Relaxed structures: P42/mmc PtS(101) on Fm-3m CaF2(111)

4 cells of PtS(101) on 7 of CaF2(111), with [010] along [1-21]; the film is strained by −4.4% and −4.6% in the plane and +5.5% along its normal. The learned potential PET-MAD placed the film on the substrate, for up to three pairs of terminations. DFT then relaxed up to 6 Å on each side of the interface, with the rest of the substrate held and the rest of the film rigid, and the same atoms of each slab alone.

The strained slab of P42/mmc PtS(101) alone (64 Pt and 64 S atoms), relaxed in r2SCAN+rVV10:
128
Lattice="0 6.6465 0 -13.4308 -3.3233 0 0 0 38.4" pbc="T T F"
S -9.251 -1.58 7.157
S -9.251 1.743 7.157
S -2.533 1.746 7.157
S -2.533 5.065 7.157
Pt -8.006 0.082 8.147
Pt -11.267 -1.57 8.15
Pt -1.295 0.082 8.152
Pt -11.267 1.733 8.151
Pt -4.551 1.752 8.151
Pt -8.016 3.405 8.159
Pt -1.292 3.405 8.153
Pt -4.551 5.058 8.151
S -13.421 -1.58 9.003
S -6.706 -1.582 9.004
S -13.421 1.745 9.004
S -6.706 1.745 9.004
S -10.737 -1.581 10.322
S -10.737 1.744 10.322
S -4.021 1.742 10.323
S -4.021 5.069 10.322
Pt -12.819 -1.581 11.245
Pt -9.451 0.082 11.182
Pt -2.731 0.082 11.179
Pt -12.819 1.744 11.245
Pt -6.103 1.741 11.245
Pt -9.446 3.405 11.177
Pt -2.735 3.405 11.181
Pt -6.103 5.068 11.245
S -8.203 -1.579 12.158
S -8.203 1.742 12.158
S -1.488 1.745 12.158
S -1.488 5.066 12.158
S -12.244 -1.581 13.496
S -12.244 1.742 13.496
S -5.529 1.742 13.496
S -5.529 5.065 13.496
Pt -7.636 -1.581 14.416
Pt -10.993 0.078 14.416
Pt -4.278 0.078 14.416
Pt -7.636 1.743 14.416
Pt -0.92 1.743 14.416
Pt -10.993 3.401 14.416
Pt -4.278 3.401 14.416
Pt -0.92 5.066 14.416
S -9.744 -1.582 15.336
S -9.744 1.741 15.336
S -3.028 1.741 15.336
S -3.028 5.064 15.336
S -7.167 -1.581 16.685
S -7.167 1.742 16.685
S -0.451 1.742 16.685
S -0.451 5.065 16.685
Pt -9.273 -1.581 17.605
Pt -12.631 0.078 17.604
Pt -5.915 0.078 17.604
Pt -9.273 1.743 17.605
Pt -2.558 1.743 17.605
Pt -12.631 3.401 17.604
Pt -5.915 3.401 17.604
Pt -2.558 5.066 17.605
S -11.381 -1.582 18.524
S -11.381 1.741 18.524
S -4.666 1.741 18.524
S -4.666 5.064 18.524
S -8.805 -1.581 19.873
S -8.805 1.742 19.873
S -2.089 1.742 19.873
S -2.089 5.065 19.873
Pt -10.911 -1.581 20.793
Pt -7.553 0.078 20.793
Pt -0.838 0.078 20.793
Pt -10.911 1.743 20.793
Pt -4.196 1.743 20.793
Pt -7.553 3.401 20.793
Pt -0.838 3.401 20.793
Pt -4.196 5.066 20.793
S -13.019 -1.582 21.713
S -13.019 1.741 21.713
S -6.304 1.741 21.713
S -6.304 5.064 21.713
S -10.442 -1.581 23.061
S -10.442 1.742 23.061
S -3.727 1.742 23.061
S -3.727 5.065 23.061
Pt -12.549 -1.581 23.981
Pt -9.191 0.078 23.981
Pt -2.476 0.078 23.981
Pt -12.549 1.743 23.981
Pt -5.833 1.743 23.981
Pt -9.191 3.401 23.981
Pt -2.476 3.401 23.981
Pt -5.833 5.066 23.981
S -7.941 -1.582 24.901
S -7.941 1.741 24.901
S -1.226 1.741 24.901
S -1.226 5.064 24.901
S -11.977 -1.577 26.22
S -11.977 1.746 26.22
S -5.262 1.746 26.22
S -5.262 5.069 26.22
Pt -7.352 -1.578 27.141
Pt -7.352 1.745 27.141
Pt -0.637 1.745 27.141
Pt -0.637 5.069 27.141
Pt -10.726 0.083 27.17
Pt -4.011 0.083 27.17
Pt -10.726 3.406 27.17
Pt -4.011 3.406 27.17
S -9.445 -1.579 28.062
S -9.445 1.745 28.062
S -2.73 1.745 28.062
S -2.73 5.068 28.062
S -6.749 -1.574 29.386
S -6.749 1.749 29.386
S -0.034 1.749 29.386
S -0.034 5.072 29.386
Pt -8.89 -1.572 30.254
Pt -12.164 0.086 30.269
Pt -5.449 0.086 30.269
Pt -8.89 1.751 30.254
Pt -2.175 1.751 30.254
Pt -12.164 3.41 30.269
Pt -5.449 3.41 30.269
Pt -2.175 5.074 30.254
S -10.918 -1.576 31.263
S -10.918 1.747 31.263
S -4.202 1.747 31.263
S -4.202 5.071 31.263
